Relaxed crystal structures

Y3GaS6 (Cmc21), relaxed in r2SCAN:
{"group": "Cmc2_1", "cell": {"a": 10.694, "b": 13.287, "c": 6.451}, "sites": [["Y", "4a", 0, 0.0984, 0], ["Y", "8b", 0.185, 0.4002, 0.0875], ["Ga", "4a", 0, 0.2996, 0.6251], ["S", "4a", 0, 0.2832, 0.2758], ["S", "4a", 0, 0.459, 0.7691], ["S", "8b", 0.1626, 0.03, 0.2928], ["S", "8b", 0.1647, 0.2331, 0.8025]]}

CaGa2S4 (Cccm), relaxed in r2SCAN:
{"group": "Cccm", "cell": {"a": 6.01, "b": 10.151, "c": 10.178}, "sites": [["Ca", "4a", 0, 0, 0.25], ["Ga", "8l", 0.0015, 0.2661, 0], ["S", "8k", 0.25, 0.25, 0.1697], ["S", "8l", 0.227, 0.9187, 0]]}

ZnGa2S4 (P-42m), relaxed in r2SCAN:
{"group": "P-42m", "cell": {"a": 5.191, "c": 5.387}, "sites": [["Zn", "1a", 0, 0, 0], ["Ga", "2f", 0.5, 0, 0.5], ["S", "4n", 0.2621, 0.2621, 0.2453]]}

HgGa2S4 (I-4), relaxed in r2SCAN:
{"group": "I-4", "cell": {"a": 5.588, "c": 10.26}, "sites": [["Hg", "2a", 0, 0, 0], ["Ga", "2b", 0, 0, 0.5], ["Ga", "2c", 0, 0.5, 0.25], ["S", "8g", 0.2306, 0.2269, 0.6365]]}

LiGaS2 (Pna21), relaxed in r2SCAN:
{"group": "Pna2_1", "cell": {"a": 6.532, "b": 7.87, "c": 6.244}, "sites": [["Li", "4a", 0.0854, 0.1224, 0], ["Ga", "4a", 0.0734, 0.626, 0.0037], ["S", "4a", 0.0663, 0.6163, 0.3699], ["S", "4a", 0.0944, 0.1363, 0.3892]]}

Li2Ga2GeS6 (Fdd2), relaxed in r2SCAN:
{"group": "Fdd2", "cell": {"a": 12.245, "b": 22.861, "c": 6.861}, "sites": [["Li", "16b", 0.0824, 0.2035, 0], ["Ga", "16b", 0.1108, 0.1161, 0.5563], ["Ge", "8a", 0, 0, 0.2645], ["S", "16b", 0.0574, 0.427, 0.5796], ["S", "16b", 0.067, 0.3685, 0.1062], ["S", "16b", 0.1022, 0.2735, 0.692]]}

Na2Ga2GeS6 (Fdd2), relaxed in r2SCAN:
{"group": "Fdd2", "cell": {"a": 12.588, "b": 22.667, "c": 7.322}, "sites": [["Na", "16b", 0.0834, 0.2049, 0], ["Ga", "16b", 0.1092, 0.1171, 0.538], ["Ge", "8a", 0, 0, 0.2536], ["S", "16b", 0.0502, 0.4251, 0.5806], ["S", "16b", 0.0643, 0.3612, 0.0689], ["S", "16b", 0.1109, 0.2735, 0.6763]]}

Na3GaS3 (P21/c), relaxed in r2SCAN:
{"group": "P2_1/c", "cell": {"a": 7.17, "b": 6.903, "c": 14.47, "beta": 118.94}, "sites": [["Na", "4e", 0.0672, 0.0365, 0.29], ["Na", "4e", 0.2722, 0.5044, 0.6104], ["Na", "4e", 0.3076, 0.0043, 0.6012], ["Ga", "4e", 0.332, 0.6416, 0.4168], ["S", "4e", 0.0491, 0.7447, 0.9258], ["S", "4e", 0.3431, 0.7417, 0.2725], ["S", "4e", 0.3538, 0.1969, 0.9302]]}

CsGaS3 (P21/c), relaxed in r2SCAN:
{"group": "P2_1/c", "cell": {"a": 7.668, "b": 12.634, "c": 6.464, "beta": 107.56}, "sites": [["Cs", "4e", 0.2471, 0.0841, 0.2191], ["Ga", "4e", 0.3086, 0.7291, 0.3526], ["S", "4e", 0.0581, 0.6729, 0.8637], ["S", "4e", 0.1923, 0.585, 0.1412], ["S", "4e", 0.4785, 0.6755, 0.6849]]}

K3GaS3 (P21/c), relaxed in r2SCAN:
{"group": "P2_1/c", "cell": {"a": 7.766, "b": 12.588, "c": 10.066, "beta": 127.49}, "sites": [["K", "4e", 0.1242, 0.1208, 0.4725], ["K", "4e", 0.1693, 0.099, 0.8939], ["K", "4e", 0.3519, 0.6874, 0.5717], ["Ga", "4e", 0.4396, 0.0626, 0.3374], ["S", "4e", 0.1681, 0.1828, 0.1949], ["S", "4e", 0.3369, 0.6024, 0.8736], ["S", "4e", 0.3715, 0.5479, 0.2637]]}
